Relaxed structures: Pm-3m LaZn(110) on Fm-3m CoSi2(110)

3 cells of LaZn(110) on 3 of CoSi2(110), with [1-11] along [1-1-2]; the film is strained by +0.4% and +0.4% in the plane and −0.3% along its normal. The learned potential PET-MAD placed the film on the substrate, for up to three pairs of terminations. DFT then relaxed up to 6 Å on each side of the interface, with the rest of the substrate held and the rest of the film rigid, and the same atoms of each slab alone.

The interface (21 Co, 15 La, 42 Si and 15 Zn atoms), relaxed in r2SCAN+rVV10:
93
Lattice="3.7533 5.3079 0 -7.5065 5.3079 0 0 0 38.4" pbc="T T F"
Co -0.004 0.003 7.268
Si -5.633 4.032 7.332
Si -1.88 4.032 7.332
Si 1.873 4.032 7.332
Co -3.758 5.311 7.268
Co -0.005 5.311 7.268
Si -5.633 6.587 7.337
Si -1.879 6.587 7.337
Si 1.874 6.587 7.337
Si 0 1.322 9.111
Co -1.877 2.657 9.138
Co 1.876 2.657 9.138
Si -3.753 3.993 9.111
Si 0 3.993 9.111
Si -3.753 6.63 9.111
Si 0 6.63 9.111
Co -1.877 7.964 9.138
Si -3.753 9.3 9.111
Co -0.002 0.001 10.979
Si -1.877 1.327 11.011
Si -5.63 3.986 11.013
Si -1.877 3.987 11.013
Si 1.876 3.987 11.013
Co -3.755 5.309 10.979
Co -0.002 5.309 10.979
Si -5.63 6.635 11.011
Si -1.877 6.635 11.011
Si 0 1.327 12.862
Co -1.877 2.654 12.862
Co 1.877 2.654 12.862
Si -3.753 3.981 12.862
Si 0 3.981 12.862
Si -3.753 6.635 12.862
Si 0 6.635 12.862
Co -1.877 7.962 12.862
Si -3.753 9.289 12.862
Si -1.878 1.329 14.732
Si -1.877 3.992 14.73
Si 1.872 3.97 14.748
Co -3.759 5.313 14.747
Si -5.639 6.634 14.747
Si -1.878 6.632 14.738
Si -1.879 9.287 14.742
Co 0.005 5.31 14.757
Co 3.745 5.3 14.753
Si -0.018 1.29 16.636
Co 1.858 2.641 16.633
Co -1.874 2.675 16.585
Si -3.767 4.015 16.636
Si 0.009 6.614 16.646
Co -1.876 7.951 16.601
Si -3.771 9.287 16.626
Si 0.011 4.026 16.653
Si -3.757 6.595 16.652
Si -1.843 1.387 18.416
Si -1.847 4.024 18.39
Si -5.692 6.567 18.416
Si 1.812 3.938 18.496
Si -1.882 6.664 18.463
Si -1.885 9.234 18.463
Co -3.753 5.296 18.635
Co -0.002 5.348 18.63
Co -3.763 10.549 18.555
Zn -0.14 3.3 20.395
La -3.572 2.878 20.599
Zn -5.785 5.12 20.616
La -3.968 7.754 20.576
Zn -1.712 5.519 20.663
La 2.157 5.551 21.034
Zn -3.584 5.392 22.766
La -0.617 4.517 23.391
La -6.625 6.461 23.374
La -1.783 8.186 23.474
Zn -2.444 1.901 23.567
Zn 2.645 3.774 23.555
Zn 0.123 2.839 26.03
La -3.004 3.723 26.03
Zn -6.132 4.608 26.03
La 2 5.493 26.03
Zn -1.128 6.377 26.03
La -4.255 7.262 26.03
La 0.749 1.062 28.578
La -0.502 4.601 28.578
La -1.753 8.139 28.578
Zn -2.375 1.955 28.741
Zn 2.629 3.724 28.741
Zn -3.626 5.493 28.741
Zn 0.116 2.839 31.121
Zn -6.139 4.608 31.121
Zn -1.135 6.378 31.121
La -3.013 3.724 31.245
La 1.992 5.493 31.245
La -4.264 7.263 31.245

The strained slab of Pm-3m LaZn(110) alone (15 La and 15 Zn atoms), relaxed in r2SCAN+rVV10:
30
Lattice="3.7533 5.3079 0 -7.5065 5.3079 0 0 0 24" pbc="T T F"
La -3.061 3.767 6.807
La 1.914 5.547 6.809
La -4.316 7.308 6.804
Zn 0.053 2.88 6.925
Zn -6.201 4.669 6.901
Zn -1.201 6.442 6.933
Zn -2.446 1.993 9.31
Zn 2.566 3.774 9.299
Zn -3.684 5.539 9.304
La 0.685 1.12 9.424
La -0.575 4.647 9.423
La -1.811 8.199 9.424
Zn 0.064 2.882 11.981
La -3.064 3.767 11.981
Zn -6.192 4.652 11.981
La 1.94 5.536 11.981
Zn -1.187 6.421 11.981
La -4.315 7.306 11.981
La 0.69 1.106 14.529
La -0.561 4.645 14.529
La -1.812 8.183 14.529
Zn -2.434 1.999 14.692
Zn 2.57 3.768 14.692
Zn -3.686 5.537 14.692
Zn 0.056 2.883 17.073
Zn -6.199 4.652 17.073
Zn -1.195 6.421 17.073
La -3.072 3.768 17.196
La 1.932 5.537 17.196
La -4.323 7.307 17.196
